Relaxed surfaces of TaGe (P213)

Miller indices refer to the conventional cell with roughly a = 5.1 Å. A slab's termination, or an adsorbate's site, needn't be the most stable one. Unless it was free, the lattice is the bulk crystal's, which may come from another functional.

A (110) slab (12 Ge and 12 Ta atoms), relaxed in r2SCAN:
24
Lattice="5.1086 0 0 0 7.2246 0 0 0 25.3293" pbc="T T F"
Ge 1.853 1.015 7.326
Ge 3.063 3.189 8.067
Ta 4.375 0.862 8.273
Ta 0.492 3.518 8.993
Ta 3.149 5.551 9.25
Ge 0.548 6.128 9.645
Ta 2.085 1.039 10.037
Ge 4.664 1.772 10.715
Ge 2.117 3.637 11.055
Ta 4.625 4.439 11.704
Ge 3.093 6.52 11.835
Ta 0.603 7.186 12.513
Ta 3.157 1.845 12.817
Ge 0.539 2.511 13.494
Ta 2.07 4.592 13.626
Ge 4.671 5.394 14.275
Ge 2.11 0.034 14.614
Ta 4.64 0.767 15.292
Ge 3.103 2.903 15.684
Ta 0.594 3.48 16.079
Ta 3.046 5.513 16.336
Ta 1.821 0.944 17.056
Ge 0.509 5.842 17.263
Ge 4.407 0.791 18.004

A (100) slab (12 Ge and 12 Ta atoms), relaxed in r2SCAN:
24
Lattice="5.1086 0 0 0 5.1086 0 0 0 28.8038" pbc="T T F"
Ge 1.763 2.153 7.424
Ta 4.264 3.029 7.713
Ge 4.627 0.386 8.434
Ta 2.009 4.58 8.591
Ta 3.151 2 9.971
Ge 0.542 3.054 10.135
Ta 0.553 0.55 11.123
Ge 3.058 4.63 11.054
Ge 2.047 2.069 12.627
Ta 4.535 3.141 12.578
Ge 4.611 0.511 13.613
Ta 1.992 4.555 13.688
Ta 3.117 2.001 15.116
Ge 0.497 3.066 15.191
Ta 0.573 0.587 16.226
Ge 3.062 4.623 16.177
Ge 2.051 2.075 17.75
Ta 4.556 3.104 17.681
Ge 4.567 0.499 18.669
Ta 1.958 4.555 18.833
Ta 3.1 2.026 20.213
Ge 0.482 2.94 20.37
Ta 0.844 0.475 21.091
Ge 3.345 4.707 21.38

A (201) slab (20 Ge and 20 Ta atoms), relaxed in r2SCAN:
40
Lattice="5.1086 0 0 0 11.4231 0 0 0 24.7386" pbc="T T F"
Ge 3.098 4.076 7.384
Ge 1.731 1.029 7.598
Ge 0.61 7.463 7.717
Ta 2.104 9.716 7.727
Ge 4.727 10.39 7.753
Ta 3.196 6.634 7.872
Ta 0.519 4.844 8.064
Ta 4.281 1.853 8.209
Ta 1.985 2.7 9.709
Ge 3.139 8.502 9.817
Ta 3.148 11.188 9.855
Ge 2.043 5.472 10.054
Ge 4.58 3.603 10.177
Ta 0.609 9.364 10.219
Ge 0.529 0.653 10.405
Ta 4.579 6.44 10.384
Ge 3.033 1.645 12.021
Ta 1.994 7.222 12.076
Ta 3.115 4.327 12.206
Ge 2.067 10.081 12.268
Ta 0.56 2.527 12.533
Ge 4.621 8.196 12.471
Ge 0.478 5.209 12.718
Ta 4.548 11.056 12.663
Ge 3.083 6.201 14.333
Ta 2.025 0.414 14.354
Ta 3.163 8.913 14.52
Ge 2.026 3.251 14.562
Ge 4.597 1.382 14.685
Ta 0.594 7.089 14.884
Ge 0.584 9.775 14.922
Ta 4.54 4.154 15.03
Ta 1.727 5.001 16.529
Ta 3.073 2.01 16.674
Ta 0.642 0.22 16.867
Ge 2.173 7.887 16.986
Ta 4.659 8.561 17.011
Ge 3.164 10.814 17.021
Ge 4.285 5.825 17.14
Ge 0.544 2.778 17.355

A (111) slab (16 Ge and 16 Ta atoms), relaxed in r2SCAN with the first 14 atoms held:
32
Lattice="7.2246 0 0 3.6123 6.2567 0 0 0 26.3355" pbc="T T F"
Ge 4.312 0.404 11.179
Ge 1.806 2.321 11.179
Ge 4.719 3.532 11.179
Ta 6.424 1.623 12.041
Ta 9.831 4.752 12.041
Ta 5.418 6.138 12.041
Ge 7.225 4.171 12.987
Ta 3.612 2.086 13.349
Ge 5.418 0.235 14.128
Ge 1.107 1.446 14.128
Ge 4.312 4.575 14.128
Ta 6.219 2.666 14.991
Ta 9.031 4.053 14.991
Ta 6.424 5.794 14.991
Ta 0 0 7.667
Ge 7.989 2.391 8.179
Ge 5.3 4.399 8.179
Ge 8.384 5.724 8.179
Ta 2.599 0.548 9.135
Ta 5.451 1.977 9.135
Ta 2.788 3.732 9.135
Ge 0 0 10.117
Ta 7.225 4.171 10.267
Ge 3.612 2.086 15.912
Ta 0 0 16.238
Ge 7.929 2.552 17.13
Ge 5.47 4.371 17.13
Ge 8.275 5.591 17.13
Ta 2.462 0.635 17.827
Ta 5.443 1.815 17.827
Ta 2.931 3.807 17.827
Ge 0 0 18.972

A (210) slab (20 Ge and 20 Ta atoms), relaxed in r2SCAN:
40
Lattice="5.1086 0 0 0 11.4231 0 0 0 26.7654" pbc="T T F"
Ge 3.083 1.623 7.732
Ge 2.041 6.025 8.108
Ta 0.598 1.983 8.585
Ta 2.061 10.715 8.915
Ta 4.537 6.312 9.091
Ta 3.098 3.739 9.325
Ge 2.877 8.288 9.321
Ge 4.668 11.203 9.438
Ge 0.506 4.09 10.119
Ge 2.064 1.399 10.59
Ta 0.509 8.89 10.592
Ta 2.041 6.074 10.888
Ta 4.572 1.911 11.388
Ta 3.12 10.52 11.461
Ge 4.628 6.599 11.708
Ge 3.061 3.893 12.086
Ge 0.482 10.953 12.436
Ge 2.044 8.241 12.638
Ta 0.567 4.292 13.013
Ta 1.975 1.54 13.218
Ta 4.529 8.741 13.547
Ta 3.121 5.989 13.752
Ge 4.598 2.04 14.127
Ge 3.036 10.751 14.329
Ge 0.507 6.388 14.68
Ge 2.074 3.682 15.058
Ta 0.565 11.184 15.304
Ta 2.018 8.37 15.378
Ta 4.595 4.207 15.877
Ta 3.063 1.391 16.173
Ge 4.618 8.882 16.175
Ge 3.061 6.191 16.646
Ge 2.114 10.501 17.327
Ge 0.323 1.993 17.445
Ta 0.544 6.542 17.44
Ta 1.983 3.969 17.675
Ta 4.616 10.989 17.85
Ta 3.153 8.298 18.18
Ge 4.595 4.255 18.657
Ge 0.528 8.658 19.034

A (221) slab (28 Ge and 28 Ta atoms), relaxed in r2SCAN with the first 20 atoms held:
56
Lattice="7.2246 0 0 3.6123 10.837 0 0 0 26.5391" pbc="T T F"
Ta 6.424 3.079 11.426
Ge 7.225 5.787 11.642
Ge 4.719 9.497 11.78
Ta 1.806 1.403 11.9
Ge 9.031 8.332 12.109
Ta 6.219 0.068 12.278
Ta 3.612 3.879 12.559
Ge 4.312 6.487 12.631
Ta 6.424 7.895 13.129
Ge 7.225 10.604 13.345
Ge 8.332 3.476 13.483
Ta 9.031 6.219 13.603
Ge 5.418 2.311 13.812
Ta 6.219 4.885 13.981
Ge 0.699 0.466 14.334
Ta 3.612 8.696 14.261
Ta 2.812 1.874 14.832
Ge 3.612 4.583 15.048
Ge 8.332 8.293 15.186
Ta 5.418 0.199 15.306
Ge 7.906 2.891 7.379
Ta 7.173 0.405 7.641
Ge 2.606 6.862 8.029
Ta 2.806 4.201 8.196
Ge 4.722 0.033 8.33
Ta 5.507 2.632 8.624
Ge 5.279 9.634 8.695
Ta 2.531 1.374 8.889
Ta 7.359 4.963 9.136
Ge 7.764 7.607 9.294
Ta 9.962 9.069 9.692
Ge 4.798 4.778 9.928
Ge 7.226 0.94 10.031
Ta 5.316 7.453 10.193
Ge 1.843 3.507 10.489
Ta 2.633 6.053 10.669
Ta 7.211 9.865 10.754
Ge 4.308 1.644 10.94
Ge 5.428 7.11 15.496
Ta 6.234 9.705 15.756
Ta 7.254 2.663 15.983
Ge 7.913 5.264 16.091
Ta 2.846 6.746 16.506
Ge 3.58 9.396 16.644
Ge 4.662 2.212 16.988
Ta 5.393 4.991 17.03
Ge 1.833 1.127 17.324
Ta 2.518 3.696 17.269
Ta 7.309 7.49 17.611
Ge 7.923 10.054 17.991
Ta 6.542 0.643 18.086
Ta 5.34 9.618 18.491
Ge 6.347 3.189 18.663
Ge 4.921 7.027 18.727
Ta 9.852 8.405 18.838
Ge 2.605 5.772 19.02
